Relaxed point defects in KC (I41/acd)

Each is one defect in a periodic cell, named by the atoms that it adds and removes. Nearby atoms may have rearranged, and its site needn't be the most stable one. Unless it was free, the lattice is the bulk crystal's, which may come from another functional.

One K vacancy (C32K31, charge -1), loosely relaxed in r2SCAN:
63
Lattice="-7.6063 -7.6063 0 7.6063 -7.6063 0 0 0 14.544" pbc="T T T"
K 1.881 -10.911 0.001
K 1.912 -7.118 0.019
K -1.942 -4.239 0.047
K -5.747 -7.173 0.141
C -4.063 -9.166 1.47
C -0.507 -13.657 1.663
C 0.372 -12.757 1.691
C 3.391 -9.034 1.789
C -0.448 -6.131 1.834
C 0.449 -5.246 1.816
C -3.238 -10.02 1.887
C 4.241 -9.96 1.854
K 2.342 -11.624 3.624
K -1.407 -11.464 3.64
K -2.519 -7.631 3.635
K 1.496 -7.623 3.628
K 5.53 -7.622 3.631
K 2.342 -3.627 3.643
K -1.416 -3.78 3.657
C -0.424 -9.097 5.445
C 3.399 -6.197 5.449
C 4.253 -5.272 5.443
C -3.24 -5.184 5.443
C 0.466 -9.989 5.455
C 0.385 -2.474 5.572
C -0.488 -1.568 5.594
C -4.065 -6.096 5.721
K -5.73 -8.055 7.098
K -1.918 -10.975 7.235
K 1.928 -8.101 7.238
K 1.907 -11.883 7.289
K -1.853 -7.206 7.282
K 5.689 -7.21 7.275
K 1.907 -4.309 7.266
K -1.916 -3.418 7.345
C 0.418 -13.759 9.092
C -0.479 -12.869 9.08
C -4.274 -9.956 9.06
C 3.327 -9.97 9.138
C -3.364 -9.087 9.094
C 4.217 -9.077 9.139
C 0.445 -6.185 9.06
C -0.445 -5.305 9.191
K -2.374 -11.403 10.874
K 1.421 -11.433 10.921
K -5.276 -7.6 10.897
K -1.499 -7.599 10.903
K 2.305 -7.599 10.901
K 6.127 -7.59 10.903
K -2.372 -3.8 10.949
K 1.424 -3.762 10.886
C -0.457 -9.904 12.637
C 0.437 -9.023 12.732
C -3.373 -6.114 12.708
C 4.205 -6.123 12.672
C -4.289 -5.251 12.75
C 3.312 -5.236 12.677
C 0.397 -1.449 12.683
C -0.49 -2.339 12.751
K -1.953 -11.778 14.494
K -1.869 -7.998 14.514
K 5.663 -8.007 14.528
K 1.857 -3.346 14.512

One C vacancy (C31K32, charge -2), relaxed in r2SCAN:
63
Lattice="-7.6063 -7.6063 0 7.6063 -7.6063 0 0 0 14.544" pbc="T T T"
K -1.909 -8.072 0.019
K 1.957 -7.205 0.025
K -1.968 -4.216 0.022
K 1.893 -3.339 0.02
K -1.885 -11.893 0.063
K 1.684 -11.156 0.115
K 5.887 -7.883 0.111
K -5.753 -7.146 0.061
C -0.027 -13.343 1.816
C 4.228 -9.977 1.819
C -3.353 -9.95 1.819
C -4.254 -9.069 1.815
C 3.336 -9.087 1.819
C -0.443 -6.157 1.818
C 0.441 -5.259 1.819
K 2.153 -11.625 3.525
K 5.434 -7.426 3.528
K -1.437 -11.456 3.564
K 1.491 -7.67 3.617
K -6.186 -7.595 3.566
K -2.367 -7.614 3.619
K -1.5 -3.755 3.615
K 2.366 -3.813 3.617
C 0.443 -9.904 5.503
C -0.453 -9.019 5.498
C -4.185 -6.168 5.522
C 3.316 -6.173 5.494
C -3.321 -5.253 5.489
C 4.178 -5.256 5.528
C 0.45 -2.408 5.497
C -0.449 -1.526 5.515
K 1.884 -11.87 7.221
K -1.893 -10.97 7.233
K -5.72 -8.056 7.234
K 5.719 -7.16 7.224
K 1.906 -8.064 7.275
K -1.901 -7.158 7.281
K 1.9 -4.263 7.285
K -1.917 -3.361 7.278
C 0.442 -13.761 9.089
C -0.448 -12.87 9.087
C -4.25 -9.957 9.087
C 3.353 -9.961 9.091
C -3.36 -9.067 9.087
C 4.243 -9.071 9.091
C 0.44 -6.157 9.089
C -0.449 -5.267 9.091
K -2.349 -11.425 10.938
K -5.267 -7.597 10.939
K -1.459 -7.606 10.898
K 2.341 -7.623 10.903
K -2.357 -3.803 10.904
K 1.444 -3.803 10.894
K 1.44 -11.426 10.958
K 6.152 -7.592 10.958
C -0.465 -9.887 12.657
C 0.451 -9.022 12.693
C -3.317 -6.156 12.68
C 4.18 -6.151 12.663
C -4.203 -5.261 12.675
C 3.298 -5.253 12.68
C -0.469 -2.391 12.686
C 0.449 -1.529 12.653

One interstitial C atom (C33K32, charge -2), relaxed in r2SCAN:
65
Lattice="-7.6063 -7.6063 0 7.6063 -7.6063 0 0 0 14.544" pbc="T T T"
K -1.965 -11.928 0.019
K -1.92 -8.094 0.028
K -5.891 -7.151 0.037
K 1.915 -7.125 0.041
K -2.014 -4.264 0.046
K 1.809 -3.281 0.041
K 1.79 -11.059 0.213
C -0.824 -14.167 1.22
C -0.01 -13.304 1.819
C -3.386 -9.921 1.817
C 4.209 -9.919 1.815
C -4.276 -9.03 1.818
C 3.321 -9.027 1.82
C -0.475 -6.119 1.787
C 0.427 -5.244 1.859
C 0.851 -12.488 2.421
K 5.363 -7.497 3.421
K -1.379 -11.335 3.627
K 1.428 -7.62 3.609
K -2.426 -7.512 3.607
K -6.159 -7.408 3.584
K 2.395 -3.782 3.613
K -1.439 -3.685 3.587
K 2.529 -11.119 3.938
C -0.494 -8.972 5.437
C 3.385 -6.147 5.421
C 4.247 -5.232 5.515
C 0.507 -2.363 5.487
C -0.355 -1.445 5.473
C -3.217 -5.196 5.56
C 0.431 -9.768 5.747
C -4.064 -6.122 5.665
K -5.638 -8.045 7.24
K 5.777 -7.156 7.181
K 1.935 -4.261 7.247
K 1.916 -11.86 7.299
K -1.85 -10.97 7.253
K 2.029 -7.994 7.294
K -1.83 -7.195 7.301
K -1.802 -3.342 7.298
C 4.28 -9.09 9.045
C 0.477 -13.781 9.09
C -0.413 -12.891 9.086
C -4.211 -9.983 9.06
C -3.322 -9.093 9.109
C 0.486 -6.182 9.094
C -0.404 -5.292 9.098
C 3.393 -9.978 9.151
K -2.339 -11.457 10.913
K -5.257 -7.66 10.924
K 2.295 -7.722 10.905
K -1.441 -7.637 10.925
K 6.168 -7.606 10.897
K -2.35 -3.889 10.9
K 1.505 -3.859 10.888
K 1.451 -11.475 11.006
C 4.072 -6.126 12.438
C 0.435 -1.627 12.516
C -0.489 -2.474 12.632
C -0.471 -9.944 12.654
C -3.337 -6.204 12.693
C -4.259 -5.345 12.708
C 0.44 -9.081 12.771
C 3.272 -5.207 12.754
K 5.414 -8.235 14.245

One interstitial C atom (C33K32, charge -4), loosely relaxed in r2SCAN:
65
Lattice="-7.6063 -7.6063 0 7.6063 -7.6063 0 0 0 14.544" pbc="T T T"
K -5.567 -7.012 0.136
K -2.023 -4.385 0.122
K 2.168 -11.17 0.182
K -2.164 -7.836 0.186
C -0.553 -13.71 1.849
C 0.189 -12.69 1.775
C -3.417 -10.102 1.787
C 4.418 -9.684 1.832
C -4.412 -9.319 1.848
C 3.407 -8.926 1.8
C -0.195 -6.324 1.794
C -3.801 -5.704 1.821
C 0.563 -5.31 1.839
K -1.685 -4.073 3.431
K 2.477 -11.514 3.5
K -2.489 -7.492 3.503
K -5.915 -7.323 3.451
K -1.507 -11.313 3.641
K 1.504 -7.704 3.648
K 5.351 -7.585 3.661
K 2.253 -3.825 3.661
C 0.441 -9.969 5.484
C -0.436 -9.064 5.49
C 3.361 -6.156 5.477
C 4.241 -5.257 5.477
C 0.43 -2.359 5.464
C -0.43 -1.44 5.464
C -4.227 -6.17 5.723
C -3.379 -5.242 5.666
K 1.888 -11.831 7.318
K -1.896 -10.972 7.293
K -5.76 -8.081 7.306
K 1.895 -8.064 7.29
K -1.902 -7.205 7.311
K 5.699 -7.155 7.288
K 1.903 -4.261 7.285
K -1.858 -3.349 7.275
C 0.418 -13.752 9.095
C -0.481 -12.862 9.099
C -4.268 -9.992 9.089
C 3.363 -9.93 9.09
C -3.362 -9.11 9.094
C 4.267 -9.047 9.081
C 0.478 -6.171 9.086
C -0.423 -5.284 9.075
K -2.301 -3.806 10.849
K -2.354 -11.423 10.9
K 1.436 -11.368 10.897
K -1.445 -7.657 10.888
K -5.298 -7.626 10.87
K 2.354 -7.611 10.895
K 6.147 -7.621 10.897
K 1.449 -3.813 10.893
C -3.351 -6.14 12.476
C -4.254 -5.264 12.488
C -0.469 -9.934 12.713
C 0.455 -9.078 12.711
C 4.25 -6.155 12.703
C 3.352 -5.273 12.701
C -0.452 -2.352 12.692
C 0.449 -1.471 12.69
K -1.912 -11.774 14.501
K 5.821 -7.99 14.532
K 1.908 -7.251 14.508
K 1.803 -3.419 14.531

One interstitial C atom (C33K32, charge -1, atomic moments summing to 0.5 μB), loosely relaxed in r2SCAN:
65
Lattice="-7.6063 -7.6063 0 7.6063 -7.6063 0 0 0 14.544" pbc="T T T"
K -1.892 -8.104 0.018
K 1.937 -7.111 0.036
K -1.952 -4.296 0.04
K 1.876 -3.294 0.025
K -1.853 -11.938 0.067
K -5.805 -7.095 0.07
C -0.924 -14.248 1.732
C 0.001 -13.308 1.827
C -3.361 -9.947 1.82
C 4.247 -9.947 1.822
C -4.251 -9.054 1.82
C 3.358 -9.056 1.822
C -0.446 -6.143 1.814
C 0.448 -5.257 1.829
C 0.939 -12.38 1.902
K -1.37 -11.453 3.565
K -2.4 -7.576 3.619
K 1.419 -7.634 3.609
K -6.211 -7.497 3.561
K -1.406 -3.751 3.608
K 2.402 -3.805 3.623
K 5.154 -7.718 3.698
K 2.5 -11.227 3.779
C -0.473 -9.041 5.443
C 3.33 -6.153 5.485
C -4.19 -6.127 5.539
C 4.223 -5.265 5.511
C -3.297 -5.238 5.506
C 0.484 -2.35 5.46
C -0.4 -1.456 5.537
C 0.421 -9.914 5.591
K 1.914 -11.866 7.298
K -1.904 -10.96 7.258
K -5.676 -8.049 7.258
K 1.916 -8.048 7.293
K -1.873 -7.17 7.275
K 5.718 -7.141 7.265
K 1.901 -4.247 7.272
K -1.867 -3.35 7.29
C 0.452 -13.761 9.091
C -0.436 -12.87 9.09
C -4.239 -9.959 9.09
C 3.368 -9.958 9.111
C -3.35 -9.067 9.091
C 4.256 -9.067 9.073
C 0.454 -6.155 9.091
C -0.434 -5.264 9.091
K -2.337 -11.401 10.919
K 1.444 -11.419 10.918
K -5.257 -7.629 10.921
K -1.459 -7.6 10.911
K 2.346 -7.613 10.896
K 6.165 -7.615 10.888
K -2.347 -3.835 10.898
K 1.475 -3.825 10.909
C 4.216 -6.119 12.592
C -4.242 -5.295 12.647
C 0.426 -1.51 12.642
C -0.43 -9.92 12.67
C 0.454 -9.024 12.699
C -3.349 -6.186 12.723
C 3.345 -5.222 12.74
C -0.459 -2.404 12.68
K 5.525 -8.206 14.402
K 2.017 -10.847 14.484

One interstitial C atom (C33K32, charge -3, atomic moments summing to 1.4 μB), loosely relaxed in r2SCAN:
65
Lattice="-7.6063 -7.6063 0 7.6063 -7.6063 0 0 0 14.544" pbc="T T T"
K 2.041 -11.105 0.136
K -2.035 -7.915 0.138
K -5.541 -7.05 0.131
K -2.058 -4.365 0.126
C -0.517 -13.781 1.835
C 0.171 -12.727 1.785
C -3.36 -10.058 1.81
C 4.377 -9.699 1.837
C 3.353 -8.969 1.82
C -0.17 -6.293 1.793
C -3.801 -5.705 1.779
C 0.523 -5.241 1.819
C -4.373 -9.315 1.855
K 2.408 -11.489 3.508
K -2.415 -7.524 3.514
K -5.957 -7.408 3.485
K -1.65 -4.001 3.467
K -1.499 -11.339 3.658
K 1.493 -7.68 3.661
K 5.324 -7.589 3.656
K 2.275 -3.825 3.655
C 0.413 -2.378 5.427
C -0.42 -1.434 5.427
C 0.436 -9.958 5.472
C -0.443 -9.057 5.475
C 3.362 -6.158 5.47
C 4.238 -5.255 5.468
C -4.232 -6.17 5.641
C -3.385 -5.242 5.603
K 1.898 -11.825 7.305
K -1.899 -10.964 7.31
K -5.764 -8.078 7.293
K 1.89 -8.056 7.312
K -1.915 -7.199 7.305
K 5.69 -7.15 7.303
K 1.908 -4.267 7.302
K -1.856 -3.349 7.277
C 0.444 -13.743 9.087
C -0.459 -12.859 9.092
C -4.276 -9.96 9.087
C 3.369 -9.954 9.089
C -3.371 -9.078 9.094
C 4.272 -9.072 9.082
C 0.455 -6.169 9.095
C -0.449 -5.286 9.078
K -2.357 -11.421 10.882
K 1.44 -11.366 10.895
K -1.44 -7.662 10.894
K -5.3 -7.614 10.882
K 2.362 -7.605 10.881
K 6.151 -7.615 10.878
K -2.302 -3.809 10.877
K 1.454 -3.813 10.879
C -3.348 -6.146 12.538
C -4.254 -5.272 12.544
C -0.468 -9.928 12.743
C 0.475 -9.094 12.743
C 4.258 -6.148 12.714
C 3.356 -5.271 12.712
C -0.441 -2.351 12.707
C 0.448 -1.46 12.709
K -1.924 -11.797 14.517
K 5.796 -8.025 14.523
K 1.93 -7.226 14.521
K 1.825 -3.389 14.52

K in place of one C atom (C31K33, charge -1), loosely relaxed in r2SCAN:
64
Lattice="-7.6063 -7.6063 0 7.6063 -7.6063 0 0 0 14.544" pbc="T T T"
K -2.049 -11.951 0.135
K -1.963 -8.142 0.065
K -5.69 -7.17 0.122
K 1.811 -7.166 0.145
K -1.89 -4.364 0.11
K 1.853 -3.377 0.072
K 1.432 -11.306 0.31
K 6.058 -7.826 0.289
C 4.211 -9.984 1.673
C -0.069 -13.37 1.846
C 3.285 -9.134 1.762
C -3.404 -9.984 1.872
C -4.322 -9.12 1.859
C -0.47 -6.231 1.884
C 0.364 -5.287 1.909
K 2.162 -11.606 3.628
K -6.218 -7.606 3.648
K 5.332 -7.486 3.604
K -1.559 -3.742 3.626
K -1.501 -11.502 3.65
K -2.427 -7.661 3.684
K 1.436 -7.735 3.664
K 2.306 -3.837 3.689
C -0.493 -9.109 5.521
C 3.314 -6.257 5.501
C -3.403 -5.262 5.452
C 0.382 -2.412 5.538
C -0.527 -1.54 5.55
C 0.425 -9.971 5.589
C 4.092 -5.275 5.628
C -4.204 -6.209 5.668
K 1.854 -11.918 7.327
K -1.943 -11.008 7.315
K -5.77 -8.113 7.32
K 1.899 -8.119 7.288
K -1.938 -7.237 7.292
K 5.661 -7.2 7.292
K 1.859 -4.269 7.307
K -1.994 -3.399 7.26
C -0.471 -5.293 9.048
C -0.502 -12.929 9.145
C 0.382 -6.216 9.057
C 0.404 -13.803 9.17
C -4.291 -10.001 9.199
C 3.312 -10.008 9.245
C -3.401 -9.112 9.166
C 4.199 -9.117 9.179
K 2.206 -7.591 10.801
K -2.305 -3.943 10.793
K -1.512 -7.654 10.932
K 1.424 -3.862 10.94
K 1.384 -11.554 11.014
K -2.368 -11.452 11.029
K -5.328 -7.68 11.027
K 6.108 -7.582 10.991
C -0.446 -9.786 12.658
C -3.417 -6.135 12.704
C 3.32 -5.381 12.723
C -0.759 -2.326 12.736
C 0.351 -1.732 12.666
C 0.656 -9.182 12.771
C 4.005 -6.438 12.772
C -4.118 -5.091 12.789
K 3.749 -9.573 13.172

K in place of one C atom (C31K33, charge +2, atomic moments summing to 0.5 μB), loosely relaxed in r2SCAN:
64
Lattice="-7.6063 -7.6063 0 7.6063 -7.6063 0 0 0 14.544" pbc="T T T"
K -1.935 -8.061 0.043
K 1.832 -3.46 0.05
K 1.79 -7.192 0.119
K -1.883 -4.338 0.086
K 1.59 -11.161 0.295
K 5.911 -7.976 0.265
C 4.21 -9.971 1.706
C -0.066 -13.371 1.771
C -3.419 -9.999 1.818
C 3.265 -9.14 1.792
C -4.307 -9.106 1.856
C -0.485 -6.209 1.873
C 0.383 -5.297 1.889
K -1.578 -11.378 3.737
K -2.388 -7.634 3.699
K 1.362 -7.619 3.726
K -1.476 -3.853 3.684
K 2.271 -3.834 3.709
K 2.441 -11.332 3.822
K -6.131 -7.687 3.762
K 5.062 -7.733 3.785
C 4.183 -5.318 5.447
C -0.546 -1.489 5.406
C 0.437 -10.01 5.469
C -0.508 -9.177 5.486
C -4.287 -6.166 5.496
C 3.322 -6.232 5.538
C -3.406 -5.267 5.503
C 0.391 -2.323 5.514
K -1.968 -11.026 7.323
K 1.855 -8.157 7.336
K -5.73 -8.099 7.332
K -1.946 -7.228 7.295
K 5.65 -7.218 7.343
K 1.858 -4.283 7.304
K -1.942 -3.355 7.318
K 1.873 -11.898 7.386
C 0.407 -13.806 9.144
C -0.505 -12.938 9.134
C 0.37 -6.227 9.068
C -0.465 -5.289 9.053
C -4.297 -10.004 9.169
C -3.395 -9.126 9.169
C 3.313 -10.01 9.337
C 4.197 -9.116 9.276
K 2.217 -7.484 10.812
K -2.321 -4.058 10.804
K -2.397 -11.46 10.92
K 1.36 -11.542 10.948
K -5.31 -7.686 10.927
K -1.478 -7.717 10.94
K 6.138 -7.606 10.922
K 1.385 -3.808 10.943
C -3.517 -6.114 12.744
C -0.421 -9.961 12.846
K 3.745 -9.578 12.814
C 0.604 -9.227 12.785
C 3.41 -5.419 12.759
C -0.721 -2.289 12.761
C 0.321 -1.583 12.839
C 4.135 -6.44 12.911
C -4.252 -5.105 12.929
K -2.109 -11.817 14.485
K -5.613 -7.324 14.489

C in place of one K atom (C33K31, charge +3), loosely relaxed in r2SCAN:
64
Lattice="-7.6063 -7.6063 0 7.6063 -7.6063 0 0 0 14.544" pbc="T T T"
K 1.891 -7.142 0.004
C 3.455 -9.085 1.847
C 4.289 -10.027 1.933
C -0.424 -6.145 1.865
C 0.478 -5.266 1.896
C -4.293 -9.069 2.002
C 0.021 -13.617 2.126
C -5.079 -8.431 2.72
C 0.754 -14.331 2.815
K 2.278 -11.498 3.527
K -1.373 -3.787 3.522
C -5.977 -7.647 3.625
K -2.242 -7.632 3.627
K 1.567 -7.617 3.631
K 5.382 -7.642 3.681
K 2.29 -3.761 3.686
K -1.367 -11.491 3.773
C 0.782 -0.963 4.445
C -5.095 -6.83 4.529
C -4.315 -6.172 5.239
C 0.083 -1.721 5.157
C 0.483 -9.956 5.326
C -0.42 -9.08 5.413
C 3.424 -6.128 5.435
C 4.278 -5.202 5.372
K 1.852 -11.864 7.235
K -1.864 -10.887 7.327
K 1.857 -8.054 7.263
K -5.716 -8.03 7.329
K -1.946 -7.169 7.274
K 5.594 -6.985 7.408
K 2.054 -4.326 7.386
K -1.718 -3.106 7.36
C 3.423 -9.978 8.941
C -0.418 -5.199 8.866
C 0.407 -13.752 9.019
C 4.255 -9.036 9.05
C -0.439 -12.822 9.112
C -4.259 -9.933 9.067
C -3.39 -9.02 9.061
C 0.425 -6.111 9.08
K 1.481 -11.359 10.84
K -5.296 -7.592 10.908
K -1.445 -7.589 10.902
K 2.376 -7.575 10.908
K 6.159 -7.595 10.936
K -2.325 -3.847 10.86
K 1.485 -3.831 10.932
K -2.329 -11.336 10.96
C 0.423 -9.071 12.706
C -4.235 -5.261 12.709
C -0.42 -2.362 12.701
C -3.37 -6.174 12.771
C 4.28 -6.172 12.831
C 3.439 -5.233 12.826
C 0.434 -1.441 12.811
C -0.396 -9.998 12.946
K 2.168 -10.783 14.315
K -1.693 -12.084 14.474
K 5.711 -8.17 14.524
K -1.923 -8.041 14.532
K -5.665 -7.162 14.49
K -1.825 -4.302 14.488
K 1.88 -3.348 14.539

C in place of one K atom (C33K31, charge -1), loosely relaxed in r2SCAN:
64
Lattice="-7.6063 -7.6063 0 7.6063 -7.6063 0 0 0 14.544" pbc="T T T"
K -1.747 -8.041 0.04
K 1.959 -3.353 0.016
K 5.739 -8.148 0.067
K 2.019 -7.12 0.099
K -1.831 -4.321 0.054
K -5.628 -7.16 0.178
C 0.771 -12.198 1.447
C -3.954 -9.176 1.528
C 0.137 -13.263 1.837
C 4.287 -10.012 1.816
C 0.512 -5.274 1.82
C -3.221 -10.137 1.871
C 3.446 -9.076 1.87
C -0.383 -6.156 1.894
C -0.605 -14.311 2.087
K 2.404 -11.479 3.614
K -1.366 -3.812 3.64
K -1.431 -11.624 3.653
K -2.513 -7.661 3.652
K 1.445 -7.686 3.656
K 2.364 -3.672 3.686
K 5.259 -7.91 3.922
C 0.413 -10.034 5.444
C -3.276 -5.217 5.355
C -0.485 -9.153 5.481
C 3.327 -6.268 5.548
C 4.168 -5.333 5.535
C 0.368 -2.526 5.596
C -4.078 -6.101 5.756
C -0.528 -1.664 5.788
K -5.759 -8.075 7.134
K 1.828 -11.928 7.251
K -1.978 -11.014 7.255
K 1.837 -8.149 7.299
K -1.895 -7.241 7.301
K 1.857 -4.321 7.312
K 5.623 -7.266 7.4
K -2.013 -3.524 7.36
C 0.383 -13.779 9.125
C -0.509 -12.892 9.1
C -4.291 -9.974 9.091
C 3.32 -9.989 9.071
C -3.388 -9.101 9.12
C 0.426 -6.21 9.105
C -0.466 -5.33 9.198
C 4.188 -9.108 9.279
K 1.432 -11.433 10.847
K -2.354 -11.381 10.896
K -5.274 -7.605 10.916
K -1.522 -7.599 10.93
K 2.341 -7.532 10.931
K -2.317 -3.779 10.939
K 1.44 -3.794 10.916
K 6.158 -7.593 10.998
C -0.383 -9.868 12.584
C -4.2 -5.294 12.57
C 0.491 -8.972 12.713
C 3.407 -5.254 12.694
C 0.458 -1.468 12.745
C -3.309 -6.156 12.801
C 4.313 -6.118 12.832
C -0.423 -2.367 12.764
K 2.273 -10.711 14.231
K -1.758 -11.738 14.503

C in place of one K atom (C33K31, charge -3), loosely relaxed in r2SCAN:
64
Lattice="-7.6063 -7.6063 0 7.6063 -7.6063 0 0 0 14.544" pbc="T T T"
K -1.859 -8.027 0.039
K -1.978 -11.637 0.143
K 5.803 -7.925 0.144
K 2.037 -7.249 0.067
K 1.923 -3.279 0.13
K -5.685 -7.099 0.197
C 0.229 -12.78 1.46
C 4.278 -10.078 1.738
C -4.04 -9.027 1.702
C -0.309 -6.219 1.775
C 0.604 -5.349 1.807
C -0.933 -13.459 1.923
C 3.471 -9.122 1.892
C -3.387 -9.925 2.296
C 0.251 -13.904 2.545
K 2.183 -11.777 3.471
K -1.375 -3.814 3.464
K 1.595 -7.796 3.675
K -2.037 -7.679 3.655
K 5.533 -7.679 3.731
K 2.406 -4.056 3.724
K -1.495 -11.523 3.869
K -5.745 -7.924 4.242
C -3.142 -5.444 5.07
C 0.408 -2.6 5.408
C 0.458 -9.986 5.461
C 3.4 -6.291 5.551
C -0.504 -1.765 5.631
C -0.409 -9.105 5.71
C -4.106 -5.904 5.734
C 4.226 -5.361 5.745
K -2.142 -3.563 7.151
K 1.661 -12.033 7.327
K 1.872 -8.037 7.338
K -2.009 -10.951 7.404
K -2.13 -7.259 7.396
K 5.929 -7.304 7.381
K 1.871 -4.065 7.389
C 3.316 -10.014 9.057
C -0.527 -5.293 9.072
C -0.588 -12.764 9.155
C 4.198 -9.122 9.177
C 0.437 -6.096 9.158
C -4.211 -10.019 9.323
C -3.312 -9.141 9.339
C 0.265 -13.619 9.498
K -5.324 -7.612 10.921
K 2.382 -7.542 10.938
K -2.35 -3.782 10.911
K 1.454 -11.402 11.021
K -1.448 -7.583 10.985
K 1.446 -3.827 11.019
K -2.29 -11.416 11.103
K 6.096 -7.611 11.091
C 0.527 -8.988 12.693
C -4.178 -5.242 12.714
C -0.456 -2.339 12.716
C -0.423 -9.813 12.753
C -3.307 -6.15 12.763
C 4.209 -6.118 12.819
C 3.335 -5.213 12.834
C 0.448 -1.472 12.849
K 1.883 -10.947 14.522
K -1.814 -4.262 14.512

C in place of one K atom (C33K31, charge -2, atomic moments summing to 0.5 μB), loosely relaxed in r2SCAN:
64
Lattice="-7.6063 -7.6063 0 7.6063 -7.6063 0 0 0 14.544" pbc="T T T"
K -1.81 -11.843 0.038
K 1.908 -3.316 0.031
K -1.784 -8.114 0.064
K 2.04 -7.111 0.118
K -1.914 -4.333 0.094
K -5.792 -7.111 0.322
C 0.829 -12.187 1.633
C -4.059 -9.142 1.581
C -0.93 -14.131 1.729
C -0.027 -13.173 1.744
C 0.486 -5.284 1.829
C -3.258 -10.061 1.894
C 4.314 -9.993 1.861
C 3.442 -9.082 1.88
C -0.411 -6.167 1.885
K -1.383 -11.565 3.603
K 1.446 -7.737 3.63
K -1.346 -3.763 3.643
K 2.458 -11.458 3.68
K -2.542 -7.622 3.65
K 2.391 -3.721 3.655
K 5.381 -7.794 3.758
C -3.178 -5.214 5.436
C -0.485 -9.126 5.486
C 3.345 -6.258 5.517
C 0.417 -9.996 5.589
C 4.192 -5.328 5.563
C 0.432 -2.516 5.609
C -4.009 -6.072 5.849
C -0.458 -1.637 5.75
K -5.703 -8.068 7.138
K 1.889 -11.909 7.305
K -1.937 -11.022 7.252
K 1.91 -8.125 7.286
K -1.836 -7.255 7.315
K 5.691 -7.24 7.314
K 1.902 -4.322 7.302
K -1.927 -3.479 7.373
C 0.429 -13.794 9.128
C -0.463 -12.907 9.102
C -4.26 -9.985 9.094
C 3.341 -9.999 9.139
C -3.357 -9.11 9.13
C 0.463 -6.215 9.098
C 4.231 -9.11 9.18
C -0.433 -5.339 9.197
K 1.444 -11.465 10.924
K -2.331 -11.407 10.917
K -1.497 -7.609 10.943
K 2.341 -7.601 10.917
K 6.167 -7.633 10.936
K -2.339 -3.847 10.94
K 1.465 -3.828 10.918
K -5.263 -7.651 10.964
C -0.388 -9.866 12.563
C 4.233 -6.123 12.611
C -4.209 -5.332 12.61
C 0.418 -1.55 12.649
C 0.499 -8.986 12.717
C 3.355 -5.228 12.711
C -0.47 -2.44 12.724
C -3.314 -6.2 12.78
K 2.172 -10.77 14.384
K 5.588 -8.178 14.476

C in place of one K atom (C33K31, charge -4, atomic moments summing to 1 μB), loosely relaxed in r2SCAN:
64
Lattice="-7.6063 -7.6063 0 7.6063 -7.6063 0 0 0 14.544" pbc="T T T"
K -1.752 -11.903 0.025
K 1.963 -7.189 0.007
K -5.805 -7.186 0.101
C -0.491 -13.867 1.649
C -4.109 -9.159 1.572
C 0.532 -12.759 1.659
C -3.28 -10.068 1.835
C 4.261 -9.999 1.884
C 3.416 -9.065 1.915
C -0.471 -6.149 1.893
C 0.459 -5.3 1.859
C 0.087 -13.405 2.842
K 2.221 -11.659 3.634
K 1.5 -7.668 3.633
K -2.574 -7.58 3.617
K -1.443 -3.759 3.632
K 2.327 -3.689 3.625
K -1.477 -11.371 3.725
K 5.642 -7.589 3.651
C -0.506 -9.042 5.432
C 3.392 -6.192 5.417
C -3.246 -5.195 5.399
C 0.437 -9.87 5.535
C 4.179 -5.213 5.505
C 0.408 -2.533 5.567
C -0.493 -1.661 5.667
C -4.006 -6.095 5.831
K -5.753 -8.051 7.128
K 1.849 -11.857 7.293
K 1.949 -8.057 7.329
K 5.67 -7.205 7.291
K 1.924 -4.305 7.336
K -1.892 -10.984 7.359
K -1.855 -7.263 7.373
K -1.945 -3.493 7.356
C 0.44 -13.818 9.073
C -0.446 -12.92 9.096
C 3.373 -10.029 9.066
C -4.314 -9.933 9.072
C -3.393 -9.072 9.125
C 4.261 -9.133 9.081
C 0.439 -6.176 9.075
C -0.467 -5.301 9.154
K -2.352 -11.426 10.892
K 1.449 -11.384 10.912
K -5.293 -7.621 10.898
K -1.439 -7.627 10.934
K 2.346 -7.647 10.931
K 6.084 -7.642 10.916
K 1.469 -3.87 10.915
K -2.366 -3.819 10.988
C -0.453 -9.959 12.677
C -3.371 -6.219 12.747
C 4.282 -6.095 12.702
C -4.3 -5.369 12.67
C -0.417 -2.395 12.74
C 0.453 -1.485 12.656
C 0.425 -9.059 12.772
C 3.365 -5.23 12.752
K 2.006 -10.928 14.489
K -1.847 -8.058 14.533
K 5.613 -8.112 14.481
K -1.932 -4.28 14.528
K 1.884 -3.399 14.511
